Relaxed structures from a DFT study of the Si-terminated fluorite CoSi2(111) / 3.3 F atoms per nm² / Si-terminated fluorite CoSi2(111) junction

They can include metastable forms and reference structures, such as a clean host or a free molecule. Learned potentials proposed many of the starting structures, and made any amorphous part.

The stack (39 Co, 2 F and 78 Si atoms), relaxed in r2SCAN under constraints:
119
Lattice="6.5102 0 0 -3.2551 9.3966 0 0 0 37" pbc="T T F"
Si 2.17 0 6.5
Si 5.425 1.879 6.5
Si 2.17 3.759 6.5
Si -1.085 5.638 6.5
Si 2.17 7.517 6.5
Co 0 0 7.267
Co 3.255 1.879 7.267
Co 0 3.759 7.267
Co 3.255 5.638 7.267
Co 0 7.517 7.267
Si 4.34 0 8.034
Si 1.085 1.879 8.034
Si 4.34 3.759 8.034
Si 1.085 5.638 8.034
Si -2.17 7.517 8.034
Si 0 0 9.569
Si 3.255 1.879 9.569
Si 0 3.759 9.569
Si 3.255 5.638 9.569
Si 0 7.517 9.569
Co 4.34 0 10.336
Co 1.085 1.879 10.336
Co 4.34 3.759 10.336
Co 1.085 5.638 10.336
Co -2.17 7.517 10.336
Si 2.17 0 11.103
Si 5.425 1.879 11.103
Si 2.17 3.759 11.103
Si -1.085 5.638 11.103
Si 2.17 7.517 11.103
Si 4.317 0.006 12.626
Si 1.097 1.863 12.646
Si 4.345 3.781 12.64
Si 1.083 5.632 12.622
Si -2.162 7.526 12.625
Co 2.202 7.522 13.345
Co 5.413 1.875 13.409
Co 2.172 3.758 13.429
Co -1.071 5.668 13.447
Co -1.088 9.367 13.504
Si 0.007 3.716 14.149
Si 0.07 7.511 14.131
Si 6.451 0.001 14.185
Si 3.265 1.899 14.19
Si 3.231 5.647 14.165
Si -1.129 5.542 15.621
Si 2.057 7.543 15.624
Si 1.915 0.254 15.69
Si 5.365 1.908 15.738
Si 2.152 3.785 15.73
Co 6.349 0.025 16.537
Co 3.193 1.917 16.522
Co -0.05 3.839 16.482
Co 3.141 5.709 16.518
F -1.541 6.868 16.555
Si 0.993 1.945 17.315
Si 4.277 3.818 17.282
Si 1.114 5.555 17.283
F 0.112 8.36 17.488
Si 6.437 0.18 18.839
Si 3.132 2.06 18.813
Si -0.12 3.882 18.817
Si 3.162 5.773 18.837
Si -0.139 7.694 18.976
Co 0.935 5.817 19.489
Co 4.259 0.226 19.571
Co 0.988 2.07 19.604
Co 4.245 3.903 19.592
Co -2.303 7.665 19.575
Si 2.055 0.172 20.309
Si 2.067 3.95 20.324
Si -1.212 5.781 20.323
Si 2.039 7.688 20.298
Si 5.345 2.051 20.351
Si 4.233 0.179 21.846
Si 0.973 5.809 21.842
Si 0.976 2.053 21.894
Si 4.23 3.925 21.89
Si -2.278 7.687 21.851
Co 2.065 0.163 22.605
Co 5.313 2.044 22.631
Co 2.059 3.939 22.621
Co -1.194 5.815 22.613
Co 2.058 7.689 22.592
Si 6.402 0.164 23.38
Si 3.14 2.05 23.385
Si -0.111 3.933 23.385
Si 3.146 5.819 23.381
Si -0.106 7.689 23.376
Si 2.061 0.175 24.918
Si 5.316 2.054 24.918
Si 2.061 3.933 24.918
Si -1.194 5.813 24.918
Si 2.061 7.692 24.918
Co 6.401 0.175 25.685
Co 3.146 2.054 25.685
Co -0.109 3.933 25.685
Co 3.146 5.813 25.685
Co -0.109 7.692 25.685
Si 4.231 0.175 26.452
Si 0.976 2.054 26.452
Si 4.231 3.933 26.452
Si 0.976 5.813 26.452
Si -2.279 7.692 26.452
Si 6.401 0.175 27.987
Si 3.146 2.054 27.987
Si -0.109 3.933 27.987
Si 3.146 5.813 27.987
Si -0.109 7.692 27.987
Co 4.231 0.175 28.754
Co 0.976 2.054 28.754
Co 4.231 3.933 28.754
Co 0.976 5.813 28.754
Co -2.279 7.692 28.754
Si 2.061 0.175 29.521
Si 5.316 2.054 29.521
Si 2.061 3.933 29.521
Si -1.194 5.813 29.521
Si 2.061 7.692 29.521

The stack (39 Co, 2 F and 78 Si atoms), relaxed in r2SCAN under constraints:
119
Lattice="6.5102 0 0 -3.2551 9.3966 0 0 0 37" pbc="T T F"
Si 2.17 0 6.5
Si 5.425 1.879 6.5
Si 2.17 3.759 6.5
Si -1.085 5.638 6.5
Si 2.17 7.517 6.5
Co 0 0 7.267
Co 3.255 1.879 7.267
Co 0 3.759 7.267
Co 3.255 5.638 7.267
Co 0 7.517 7.267
Si 4.34 0 8.034
Si 1.085 1.879 8.034
Si 4.34 3.759 8.034
Si 1.085 5.638 8.034
Si -2.17 7.517 8.034
Si 0 0 9.569
Si 3.255 1.879 9.569
Si 0 3.759 9.569
Si 3.255 5.638 9.569
Si 0 7.517 9.569
Co 4.34 0 10.336
Co 1.085 1.879 10.336
Co 4.34 3.759 10.336
Co 1.085 5.638 10.336
Co -2.17 7.517 10.336
Si 2.17 0 11.103
Si 5.425 1.879 11.103
Si 2.17 3.759 11.103
Si -1.085 5.638 11.103
Si 2.17 7.517 11.103
Si 4.345 0.004 12.646
Si 1.089 1.884 12.636
Si 4.345 3.755 12.635
Si 1.085 5.643 12.641
Si -2.17 7.527 12.638
Co 2.169 0.008 13.417
Co 5.433 1.883 13.416
Co 2.178 3.762 13.397
Co -1.095 5.639 13.4
Co 2.176 7.52 13.423
Si 0.007 3.763 14.142
Si -0.005 7.519 14.128
Si 6.506 0.006 14.181
Si 3.258 1.887 14.151
Si 3.252 5.638 14.17
Si 2.149 0.01 15.703
Si 5.442 1.898 15.707
Si 2.174 3.786 15.672
Si -1.126 5.61 15.676
Si 2.195 7.514 15.72
Co 3.248 1.93 16.415
Co -0.015 7.478 16.378
Co 6.485 0.015 16.532
Co 0.014 3.774 16.457
Co 3.235 5.635 16.534
Si 1.051 9.387 16.98
Si 1.064 5.636 17.094
Si 1.121 1.905 17.176
Si 4.375 3.726 17.196
Si -2.127 7.522 17.176
F 3.876 0.158 18.555
Si 0.33 0.057 18.769
Si 0.164 3.801 18.752
Si 3.542 5.561 18.759
F 1.247 7.381 19.386
Co 1.428 2.01 19.497
Co 4.489 3.59 19.512
Co -1.942 7.469 19.486
Si 2.307 0.017 20.239
Si 5.753 1.803 20.208
Si 2.334 3.937 20.225
Si -0.895 5.533 20.21
Si 2.572 7.612 20.302
Co 3.536 1.822 21.101
Si 1.269 1.883 21.844
Si 4.661 3.804 21.846
Si -1.824 7.507 21.826
Si 1.417 5.576 21.872
Si 1.408 9.362 21.914
Co 2.464 0.026 22.524
Co 5.655 1.867 22.534
Co 2.483 3.705 22.532
Co -0.737 5.639 22.497
Co 2.452 7.483 22.473
Si 3.57 5.628 23.349
Si 3.538 1.876 23.435
Si 0.292 3.735 23.359
Si 0.282 7.52 23.362
Si -2.962 9.376 23.354
Si 5.719 1.867 24.872
Si 2.464 3.746 24.872
Si -0.791 5.625 24.872
Si 2.464 7.505 24.872
Si -0.791 9.384 24.872
Co 3.549 1.867 25.639
Co 0.294 3.746 25.639
Co 3.549 5.625 25.639
Co 0.294 7.505 25.639
Co -2.961 9.384 25.639
Si 1.379 1.867 26.406
Si 4.634 3.746 26.406
Si 1.379 5.625 26.406
Si -1.876 7.505 26.406
Si 1.379 9.384 26.406
Si 3.549 1.867 27.941
Si 0.294 3.746 27.941
Si 3.549 5.625 27.941
Si 0.294 7.505 27.941
Si -2.961 9.384 27.941
Co 1.379 1.867 28.708
Co 4.634 3.746 28.708
Co 1.379 5.625 28.708
Co -1.876 7.505 28.708
Co 1.379 9.384 28.708
Si 5.719 1.867 29.475
Si 2.464 3.746 29.475
Si -0.791 5.625 29.475
Si 2.464 7.505 29.475
Si -0.791 9.384 29.475

The stack (39 Co, 2 F and 78 Si atoms), relaxed in r2SCAN under constraints:
119
Lattice="6.5102 0 0 -3.2551 9.3966 0 0 0 37" pbc="T T F"
Si 2.17 0 6.5
Si 5.425 1.879 6.5
Si 2.17 3.759 6.5
Si -1.085 5.638 6.5
Si 2.17 7.517 6.5
Co 0 0 7.267
Co 3.255 1.879 7.267
Co 0 3.759 7.267
Co 3.255 5.638 7.267
Co 0 7.517 7.267
Si 4.34 0 8.034
Si 1.085 1.879 8.034
Si 4.34 3.759 8.034
Si 1.085 5.638 8.034
Si -2.17 7.517 8.034
Si 0 0 9.569
Si 3.255 1.879 9.569
Si 0 3.759 9.569
Si 3.255 5.638 9.569
Si 0 7.517 9.569
Co 4.34 0 10.336
Co 1.085 1.879 10.336
Co 4.34 3.759 10.336
Co 1.085 5.638 10.336
Co -2.17 7.517 10.336
Si 2.17 0 11.103
Si 5.425 1.879 11.103
Si 2.17 3.759 11.103
Si -1.085 5.638 11.103
Si 2.17 7.517 11.103
Si 1.1 1.903 12.64
Si 4.334 3.767 12.629
Si 1.07 5.644 12.628
Si -2.17 7.524 12.62
Si 1.101 9.38 12.636
Co 2.182 0 13.398
Co 5.417 1.879 13.385
Co -1.096 5.656 13.422
Co 2.18 7.487 13.437
Co 2.177 3.796 13.451
Si 0.011 0.014 14.116
Si 3.251 1.872 14.144
Si -0.009 3.744 14.145
Si 3.258 5.641 14.206
Si -0.002 7.541 14.184
Si 5.419 1.84 15.676
Si 2.177 3.847 15.739
Si -1.031 5.617 15.652
Si 2.101 7.584 15.683
Si -1.089 9.392 15.712
Co 3.229 1.945 16.44
Co 3.257 9.382 16.409
Co -0.031 3.74 16.46
Co 0.027 7.5 16.478
Si 4.319 0.055 17.198
Si 1.087 1.873 17.202
Si 4.354 3.701 17.209
Si 1.058 5.595 17.206
F 3.939 6.709 17.873
Si 6.458 0.123 18.594
Si 3.242 1.847 18.747
Si 0.021 3.719 18.753
Si 3.239 5.587 18.814
F -1 8.085 19.216
Co 4.482 0.045 19.537
Co 4.302 3.801 19.468
Co 1.137 5.633 19.469
Co 1.07 1.798 19.583
Si 2.275 0.002 20.228
Si 5.385 1.962 20.257
Si 2.144 3.712 20.315
Si 2.061 7.442 20.338
Si -1.017 5.495 20.353
Co 3.281 9.274 21.016
Si 4.332 3.694 21.836
Si 1.117 1.92 21.882
Si 1.099 5.602 21.853
Si -2.205 7.368 21.887
Si 0.969 9.345 21.853
Co 5.431 1.777 22.533
Co -1.188 9.306 22.51
Co 2.185 3.743 22.616
Co -1.073 5.57 22.584
Co 2.152 7.532 22.586
Si 3.234 1.803 23.362
Si -0.014 3.69 23.38
Si 3.247 5.615 23.392
Si -0.021 7.473 23.389
Si 3.228 9.352 23.461
Si 5.41 1.825 24.907
Si 2.155 3.704 24.907
Si -1.101 5.583 24.907
Si 2.155 7.463 24.907
Si -1.101 9.342 24.907
Co 3.24 1.825 25.674
Co -0.016 3.704 25.674
Co 3.24 5.583 25.674
Co -0.016 7.463 25.674
Co 3.24 9.342 25.674
Si 1.07 1.825 26.441
Si 4.325 3.704 26.441
Si 1.07 5.583 26.441
Si -2.186 7.463 26.441
Si 1.07 9.342 26.441
Si 3.24 1.825 27.976
Si -0.016 3.704 27.976
Si 3.24 5.583 27.976
Si -0.016 7.463 27.976
Si 3.24 9.342 27.976
Co 1.07 1.825 28.743
Co 4.325 3.704 28.743
Co 1.07 5.583 28.743
Co -2.186 7.463 28.743
Co 1.07 9.342 28.743
Si 5.41 1.825 29.51
Si 2.155 3.704 29.51
Si -1.101 5.583 29.51
Si 2.155 7.463 29.51
Si -1.101 9.342 29.51

The stack (39 Co, 2 F and 78 Si atoms), relaxed in r2SCAN under constraints:
119
Lattice="6.5102 0 0 -3.2551 9.3966 0 0 0 37" pbc="T T F"
Si 2.17 0 6.5
Si 5.425 1.879 6.5
Si 2.17 3.759 6.5
Si -1.085 5.638 6.5
Si 2.17 7.517 6.5
Co 0 0 7.267
Co 3.255 1.879 7.267
Co 0 3.759 7.267
Co 3.255 5.638 7.267
Co 0 7.517 7.267
Si 4.34 0 8.034
Si 1.085 1.879 8.034
Si 4.34 3.759 8.034
Si 1.085 5.638 8.034
Si -2.17 7.517 8.034
Si 0 0 9.569
Si 3.255 1.879 9.569
Si 0 3.759 9.569
Si 3.255 5.638 9.569
Si 0 7.517 9.569
Co 4.34 0 10.336
Co 1.085 1.879 10.336
Co 4.34 3.759 10.336
Co 1.085 5.638 10.336
Co -2.17 7.517 10.336
Si 2.17 0 11.103
Si 5.425 1.879 11.103
Si 2.17 3.759 11.103
Si -1.085 5.638 11.103
Si 2.17 7.517 11.103
Si -2.171 7.51 12.542
Si 4.332 0.007 12.612
Si 1.075 1.857 12.622
Si 4.351 3.761 12.636
Si 1.086 5.633 12.617
Co 2.142 3.723 13.386
Co 5.399 1.875 13.497
Co -1.101 5.694 13.495
Co 2.241 7.514 13.48
Co -1.073 9.338 13.474
Si -0.007 0.056 14.039
Si 3.229 5.523 14.124
Si 0.072 7.495 14.058
Si 3.2 1.885 14.184
Si 0.018 3.765 14.175
Co -2.177 7.657 15.027
Si 2.178 0.124 15.746
Si 5.212 2.131 15.707
Si 2.184 3.8 15.722
Si 2.005 7.393 15.678
Si -0.996 5.577 15.76
Co 3.332 5.774 16.444
Co 0.028 3.768 16.523
F 1.521 8.678 16.545
Co 3.146 1.955 16.568
Si 1.101 5.673 17.239
Si 4.317 3.835 17.311
Si -1.873 7.481 17.26
F 0.043 0.713 17.353
Si -0.021 3.941 18.822
Si 3.273 5.804 18.782
Si -0.02 0.232 18.932
Si 3.276 2.071 18.855
Si 0.036 7.686 18.871
Co -2.174 7.74 19.433
Co 1.112 5.836 19.506
Co 4.323 0.168 19.577
Co 1.106 2.125 19.563
Co 4.347 3.982 19.587
Si 2.157 0.219 20.29
Si 5.421 2.083 20.29
Si 2.19 3.976 20.322
Si -1.068 5.85 20.308
Si 2.199 7.7 20.291
Si 4.355 0.201 21.845
Si 1.096 2.09 21.835
Si 1.098 5.836 21.837
Si -2.151 7.721 21.809
Si 4.351 3.964 21.874
Co 2.179 0.201 22.575
Co 5.439 2.074 22.586
Co 2.175 3.963 22.602
Co -1.068 5.852 22.593
Co 2.192 7.719 22.574
Si 0.014 0.2 23.355
Si 3.264 2.079 23.359
Si 0.004 3.963 23.362
Si 3.27 5.843 23.358
Si 0.02 7.727 23.355
Si 2.182 0.206 24.893
Si 5.437 2.085 24.893
Si 2.182 3.964 24.893
Si -1.073 5.844 24.893
Si 2.182 7.723 24.893
Co 0.012 0.206 25.66
Co 3.267 2.085 25.66
Co 0.012 3.964 25.66
Co 3.267 5.844 25.66
Co 0.012 7.723 25.66
Si 4.352 0.206 26.427
Si 1.097 2.085 26.427
Si 4.352 3.964 26.427
Si 1.097 5.844 26.427
Si -2.158 7.723 26.427
Si 0.012 0.206 27.962
Si 3.267 2.085 27.962
Si 0.012 3.964 27.962
Si 3.267 5.844 27.962
Si 0.012 7.723 27.962
Co 4.352 0.206 28.729
Co 1.097 2.085 28.729
Co 4.352 3.964 28.729
Co 1.097 5.844 28.729
Co -2.158 7.723 28.729
Si 2.182 0.206 29.496
Si 5.437 2.085 29.496
Si 2.182 3.964 29.496
Si -1.073 5.844 29.496
Si 2.182 7.723 29.496

The stack (39 Co, 2 F and 78 Si atoms), relaxed in r2SCAN under constraints:
119
Lattice="6.5102 0 0 -3.2551 9.3966 0 0 0 37" pbc="T T F"
Si 2.17 0 6.5
Si 5.425 1.879 6.5
Si 2.17 3.759 6.5
Si -1.085 5.638 6.5
Si 2.17 7.517 6.5
Co 0 0 7.267
Co 3.255 1.879 7.267
Co 0 3.759 7.267
Co 3.255 5.638 7.267
Co 0 7.517 7.267
Si 4.34 0 8.034
Si 1.085 1.879 8.034
Si 4.34 3.759 8.034
Si 1.085 5.638 8.034
Si -2.17 7.517 8.034
Si 0 0 9.569
Si 3.255 1.879 9.569
Si 0 3.759 9.569
Si 3.255 5.638 9.569
Si 0 7.517 9.569
Co 4.34 0 10.336
Co 1.085 1.879 10.336
Co 4.34 3.759 10.336
Co 1.085 5.638 10.336
Co -2.17 7.517 10.336
Si 2.17 0 11.103
Si 5.425 1.879 11.103
Si 2.17 3.759 11.103
Si -1.085 5.638 11.103
Si 2.17 7.517 11.103
Si 4.337 0.003 12.638
Si 1.094 1.872 12.551
Si 4.345 3.751 12.625
Si 1.087 5.6 12.626
Si -2.169 7.53 12.634
Co -1.091 5.653 13.407
Co 2.136 7.486 13.395
Co 2.142 0.052 13.479
Co 5.507 1.888 13.46
Co 2.157 3.691 13.454
Si 3.338 1.873 14.131
Si 3.252 5.639 14.126
Si 3.209 9.306 14.138
Si -0.02 3.85 14.189
Si -0.011 7.518 14.183
Co 1.035 1.957 15.014
Si 5.258 1.753 15.699
Si 2.379 3.812 15.687
Si -1.077 5.645 15.719
Si 2.201 7.519 15.709
Si -1.022 9.312 15.762
Co 3.272 5.67 16.45
Co 0.02 0.059 16.45
Co 3.161 1.88 16.504
Co 0.047 7.477 16.503
Si 1.17 5.697 17.289
Si -2.129 7.54 17.26
Si 1.097 9.373 17.283
Si 1.073 1.816 17.388
F 0.16 3.138 17.784
Si 3.378 5.725 18.702
Si 3.237 1.779 18.795
Si 0.106 7.466 18.811
Si -3.19 9.375 18.814
F 4.755 4.583 19.042
Co 1.316 5.566 19.574
Co -2.071 7.508 19.581
Co 1.139 9.379 19.572
Co 1.144 1.844 19.712
Si -0.866 5.696 20.308
Si 2.256 7.489 20.357
Si -1.028 9.372 20.386
Si 5.481 1.754 20.45
Si 2.197 3.686 20.454
Si 4.343 3.627 21.913
Si 1.159 5.55 21.91
Si -2.124 7.446 21.892
Si 1.124 9.296 21.903
Si 1.123 1.787 21.986
Co -1.061 5.496 22.544
Co 5.448 1.787 22.693
Co 2.203 3.674 22.705
Co 2.223 7.427 22.653
Co -1.034 9.303 22.679
Si 3.313 5.555 23.449
Si 0.027 7.388 23.425
Si -3.212 9.3 23.448
Si 3.292 1.788 23.465
Si 0.038 3.668 23.46
Si 5.465 1.782 24.978
Si 2.21 3.662 24.978
Si -1.045 5.541 24.978
Si 2.21 7.42 24.978
Si -1.045 9.3 24.978
Co 3.295 1.782 25.745
Co 0.04 3.662 25.745
Co 3.295 5.541 25.745
Co 0.04 7.42 25.745
Co -3.215 9.3 25.745
Si 1.125 1.782 26.512
Si 4.38 3.662 26.512
Si 1.125 5.541 26.512
Si -2.13 7.42 26.512
Si 1.125 9.3 26.512
Si 3.295 1.782 28.047
Si 0.04 3.662 28.047
Si 3.295 5.541 28.047
Si 0.04 7.42 28.047
Si -3.215 9.3 28.047
Co 1.125 1.782 28.814
Co 4.38 3.662 28.814
Co 1.125 5.541 28.814
Co -2.13 7.42 28.814
Co 1.125 9.3 28.814
Si 5.465 1.782 29.581
Si 2.21 3.662 29.581
Si -1.045 5.541 29.581
Si 2.21 7.42 29.581
Si -1.045 9.3 29.581

One of the parted halves (20 Co, 1 F and 40 Si atoms), relaxed in r2SCAN with the first 30 atoms held:
61
Lattice="6.5102 0 0 -3.2551 9.3966 0 0 0 37" pbc="T T F"
Si 2.123 0.086 25.066
Si 5.378 1.965 25.066
Si 2.123 3.844 25.066
Si -1.132 5.724 25.066
Si 2.123 7.603 25.066
Co 6.463 0.086 25.834
Co 3.208 1.965 25.834
Co -0.047 3.844 25.834
Co 3.208 5.724 25.834
Co -0.047 7.603 25.834
Si 4.293 0.086 26.601
Si 1.038 1.965 26.601
Si 4.293 3.844 26.601
Si 1.038 5.724 26.601
Si -2.217 7.603 26.601
Si 6.463 0.086 28.135
Si 3.208 1.965 28.135
Si -0.047 3.844 28.135
Si 3.208 5.724 28.135
Si -0.047 7.603 28.135
Co 4.293 0.086 28.902
Co 1.038 1.965 28.902
Co 4.293 3.844 28.902
Co 1.038 5.724 28.902
Co -2.217 7.603 28.902
Si 2.123 0.086 29.67
Si 5.378 1.965 29.67
Si 2.123 3.844 29.67
Si -1.132 5.724 29.67
Si 2.123 7.603 29.67
F 3.201 5.722 17.403
Si 3.218 5.72 19.01
Si 6.468 0.078 19.092
Si 3.213 1.963 19.092
Si -0.053 3.837 19.118
Si -0.053 7.601 19.118
Co 4.296 0.087 19.725
Co 1.04 1.957 19.726
Co 4.298 3.828 19.774
Co 1.031 5.72 19.772
Co -2.211 7.612 19.775
Si 2.127 3.844 20.446
Si 2.127 7.597 20.446
Si 2.131 0.096 20.48
Si 5.386 1.95 20.48
Si -1.15 5.721 20.456
Si 4.292 0.082 22.014
Si 1.037 1.961 22.015
Si 4.289 3.841 22.038
Si 1.039 5.719 22.036
Si -2.22 7.598 22.039
Co 2.127 0.086 22.775
Co 5.381 1.956 22.775
Co 2.118 3.841 22.764
Co -1.137 5.719 22.769
Co 2.118 7.598 22.764
Si 6.465 0.079 23.52
Si 3.21 1.964 23.521
Si -0.049 3.84 23.519
Si 3.204 5.72 23.532
Si -0.049 7.599 23.519

One of the parted halves (20 Co, 2 F and 40 Si atoms), relaxed in r2SCAN with the first 30 atoms held:
62
Lattice="6.5102 0 0 -3.2551 9.3966 0 0 0 37" pbc="T T F"
Si 2.17 0 6.5
Si 5.425 1.879 6.5
Si 2.17 3.759 6.5
Si -1.085 5.638 6.5
Si 2.17 7.517 6.5
Co 0 0 7.267
Co 3.255 1.879 7.267
Co 0 3.759 7.267
Co 3.255 5.638 7.267
Co 0 7.517 7.267
Si 4.34 0 8.034
Si 1.085 1.879 8.034
Si 4.34 3.759 8.034
Si 1.085 5.638 8.034
Si -2.17 7.517 8.034
Si 0 0 9.569
Si 3.255 1.879 9.569
Si 0 3.759 9.569
Si 3.255 5.638 9.569
Si 0 7.517 9.569
Co 4.34 0 10.336
Co 1.085 1.879 10.336
Co 4.34 3.759 10.336
Co 1.085 5.638 10.336
Co -2.17 7.517 10.336
Si 2.17 0 11.103
Si 5.425 1.879 11.103
Si 2.17 3.759 11.103
Si -1.085 5.638 11.103
Si 2.17 7.517 11.103
Si 1.09 1.889 12.546
Si 4.338 0.027 12.647
Si 4.328 3.754 12.63
Si 1.089 5.618 12.623
Si -2.163 7.52 12.644
Co 2.142 0.057 13.432
Co -1.09 5.64 13.442
Co 2.14 7.507 13.378
Co 5.505 1.905 13.465
Co 2.154 3.705 13.452
Si 3.357 1.873 14.142
Si -0.019 3.832 14.106
Si 3.234 5.637 14.121
Si -0.009 7.526 14.143
Si 3.214 9.325 14.136
Co 1.057 1.954 14.955
Si 2.193 7.559 15.696
Si -1.048 9.315 15.711
Si 5.36 1.935 15.791
Si 2.153 3.834 15.776
Si -1.054 5.589 15.758
Co 0.005 0.1 16.434
Co 3.19 1.906 16.43
Co 3.25 5.66 16.394
Co 0.019 7.467 16.438
Si 4.36 3.796 17.086
Si -2.192 7.535 17.068
Si 1.06 9.373 17.074
Si 1.159 5.735 17.2
Si 1.305 1.531 17.459
F 4.823 3.699 18.615
F 0.851 5.104 18.638

One of the parted halves (20 Co and 40 Si atoms), relaxed in r2SCAN with the first 30 atoms held:
60
Lattice="6.5102 0 0 -3.2551 9.3966 0 0 0 37" pbc="T T F"
Si 2.123 0.086 25.066
Si 5.378 1.965 25.066
Si 2.123 3.844 25.066
Si -1.132 5.724 25.066
Si 2.123 7.603 25.066
Co 6.463 0.086 25.834
Co 3.208 1.965 25.834
Co -0.047 3.844 25.834
Co 3.208 5.724 25.834
Co -0.047 7.603 25.834
Si 4.293 0.086 26.601
Si 1.038 1.965 26.601
Si 4.293 3.844 26.601
Si 1.038 5.724 26.601
Si -2.217 7.603 26.601
Si 6.463 0.086 28.135
Si 3.208 1.965 28.135
Si -0.047 3.844 28.135
Si 3.208 5.724 28.135
Si -0.047 7.603 28.135
Co 4.293 0.086 28.902
Co 1.038 1.965 28.902
Co 4.293 3.844 28.902
Co 1.038 5.724 28.902
Co -2.217 7.603 28.902
Si 2.123 0.086 29.67
Si 5.378 1.965 29.67
Si 2.123 3.844 29.67
Si -1.132 5.724 29.67
Si 2.123 7.603 29.67
Si 6.465 0.078 19.065
Si 3.211 1.957 19.065
Si -0.044 3.837 19.066
Si 3.21 5.716 19.066
Si -0.045 7.595 19.065
Co 4.295 0.079 19.717
Co 1.04 1.958 19.718
Co 4.295 3.838 19.717
Co 1.04 5.717 19.718
Co -2.215 7.596 19.718
Si 2.124 0.08 20.472
Si 5.379 1.959 20.471
Si 2.124 3.838 20.472
Si -1.131 5.717 20.472
Si 2.124 7.597 20.472
Si 4.292 0.079 22.004
Si 1.036 1.958 22.004
Si 4.292 3.838 22.004
Si 1.036 5.717 22.004
Si -2.219 7.596 22.004
Co 2.121 0.079 22.774
Co 5.376 1.958 22.774
Co 2.121 3.837 22.774
Co -1.134 5.717 22.774
Co 2.121 7.596 22.774
Si 6.461 0.079 23.518
Si 3.206 1.959 23.518
Si -0.049 3.838 23.518
Si 3.206 5.717 23.518
Si -0.049 7.597 23.518

One of the parted halves (20 Co, 1 F and 40 Si atoms), relaxed in r2SCAN with the first 30 atoms held:
61
Lattice="6.5102 0 0 -3.2551 9.3966 0 0 0 37" pbc="T T F"
Si 2.17 0 6.5
Si 5.425 1.879 6.5
Si 2.17 3.759 6.5
Si -1.085 5.638 6.5
Si 2.17 7.517 6.5
Co 0 0 7.267
Co 3.255 1.879 7.267
Co 0 3.759 7.267
Co 3.255 5.638 7.267
Co 0 7.517 7.267
Si 4.34 0 8.034
Si 1.085 1.879 8.034
Si 4.34 3.759 8.034
Si 1.085 5.638 8.034
Si -2.17 7.517 8.034
Si 0 0 9.569
Si 3.255 1.879 9.569
Si 0 3.759 9.569
Si 3.255 5.638 9.569
Si 0 7.517 9.569
Co 4.34 0 10.336
Co 1.085 1.879 10.336
Co 4.34 3.759 10.336
Co 1.085 5.638 10.336
Co -2.17 7.517 10.336
Si 2.17 0 11.103
Si 5.425 1.879 11.103
Si 2.17 3.759 11.103
Si -1.085 5.638 11.103
Si 2.17 7.517 11.103
Si 1.09 1.881 12.543
Si 4.338 0.017 12.644
Si 4.322 3.754 12.632
Si 1.088 5.614 12.626
Si -2.168 7.518 12.642
Co 2.143 0.045 13.435
Co -1.092 5.641 13.433
Co 2.139 7.497 13.386
Co 5.499 1.899 13.457
Co 2.148 3.706 13.457
Si 3.354 1.868 14.137
Si -0.025 3.826 14.105
Si 3.24 5.633 14.143
Si 3.209 9.317 14.133
Si -0.011 7.528 14.155
Co 1.054 1.928 14.931
Si -1.052 5.587 15.732
Si 2.184 7.53 15.693
Si -1.055 9.313 15.72
Si 5.361 1.937 15.776
Si 2.121 3.824 15.8
Co -0.01 0.09 16.431
Co 3.18 1.9 16.426
Co 3.293 5.641 16.434
Co 0.001 7.461 16.469
Si 4.389 3.762 17.067
Si 1.172 5.716 17.101
Si -2.201 7.558 17.073
Si 1.054 9.385 17.067
Si 1.252 1.602 17.408
F 4.936 3.717 18.578

One of the parted halves (20 Co, 1 F and 40 Si atoms), relaxed in r2SCAN with the first 30 atoms held:
61
Lattice="6.5102 0 0 -3.2551 9.3966 0 0 0 37" pbc="T T F"
Si 2.123 0.086 25.066
Si 5.378 1.965 25.066
Si 2.123 3.844 25.066
Si -1.132 5.724 25.066
Si 2.123 7.603 25.066
Co 6.463 0.086 25.834
Co 3.208 1.965 25.834
Co -0.047 3.844 25.834
Co 3.208 5.724 25.834
Co -0.047 7.603 25.834
Si 4.293 0.086 26.601
Si 1.038 1.965 26.601
Si 4.293 3.844 26.601
Si 1.038 5.724 26.601
Si -2.217 7.603 26.601
Si 6.463 0.086 28.135
Si 3.208 1.965 28.135
Si -0.047 3.844 28.135
Si 3.208 5.724 28.135
Si -0.047 7.603 28.135
Co 4.293 0.086 28.902
Co 1.038 1.965 28.902
Co 4.293 3.844 28.902
Co 1.038 5.724 28.902
Co -2.217 7.603 28.902
Si 2.123 0.086 29.67
Si 5.378 1.965 29.67
Si 2.123 3.844 29.67
Si -1.132 5.724 29.67
Si 2.123 7.603 29.67
F 6.451 0.092 17.403
Si 6.473 0.082 19.01
Si 3.203 1.964 19.118
Si -0.04 3.838 19.092
Si 3.214 5.723 19.091
Si -0.053 7.596 19.118
Co 4.297 3.846 19.725
Co 1.041 5.717 19.726
Co 4.286 0.083 19.77
Co 1.045 1.975 19.775
Co -2.212 7.588 19.773
Si 5.383 1.96 20.446
Si 2.128 7.604 20.446
Si 2.106 0.084 20.457
Si 2.133 3.855 20.48
Si -1.123 5.709 20.48
Si 4.295 0.082 22.034
Si 1.035 1.96 22.038
Si 4.293 3.841 22.014
Si 1.037 5.72 22.015
Si -2.22 7.6 22.037
Co 2.119 0.082 22.769
Co 5.373 1.96 22.763
Co 2.127 3.845 22.775
Co -1.129 5.716 22.775
Co 2.119 7.6 22.763
Si 6.46 0.082 23.532
Si 3.206 1.962 23.519
Si -0.045 3.838 23.52
Si 3.21 5.723 23.521
Si -0.048 7.599 23.519
